Relaxed structures from a DFT study of a 5-layer stack of BN in Ab Ca Bc Ca Ac stacking; sites lettered from the bottom, anions in capitals

They can include metastable forms, forms that only their symmetry keeps from distorting, and reference structures, such as a clean host or a free molecule. Many lattices were held, and may come from another functional.

A free-standing sheet (5 B and 5 N atoms), relaxed in r2SCAN+rVV10:
10
Lattice="2.1632 -1.2489 0 2.1632 1.2489 0 0 0 27" pbc="T T F"
N 0 0 6.958
B 1.442 0 6.959
B 0 0 10.236
N 2.884 0 10.236
N 1.442 0 13.497
B 2.884 0 13.497
B 0 0 16.76
N 2.884 0 16.759
N 0 0 20.05
B 2.884 0 20.048

A free-standing sheet (5 B and 5 N atoms), relaxed in rev-vdW-DF2:
10
Lattice="2.1726 -1.2544 0 2.1726 1.2544 0 0 0 27" pbc="T T F"
N 0 0 6.966
B 1.448 0 6.966
B 0 0 10.237
N 2.897 0 10.238
N 1.448 0 13.496
B 2.897 0 13.496
B 0 0 16.756
N 2.897 0 16.755
N 0 0 20.045
B 2.897 0 20.044

A free-standing sheet (5 B and 5 N atoms), relaxed in optB86b-vdW:
10
Lattice="2.1739 -1.2551 0 2.1739 1.2551 0 0 0 27" pbc="T T F"
N 0 0 6.991
B 1.449 0 6.991
B 0 0 10.249
N 2.899 0 10.25
N 1.449 0 13.496
B 2.899 0 13.496
B 0 0 16.745
N 2.899 0 16.744
N 0 0 20.02
B 2.899 0 20.019

A free-standing sheet (5 B and 5 N atoms), relaxed in LDA:
10
Lattice="2.156 -1.2447 0 2.156 1.2447 0 0 0 27" pbc="T T F"
N 0 0 7.037
B 1.437 0 7.039
B 0 0 10.264
N 2.875 0 10.265
N 1.437 0 13.495
B 2.875 0 13.495
B 0 0 16.725
N 2.875 0 16.724
N 0 0 19.979
B 2.875 0 19.976
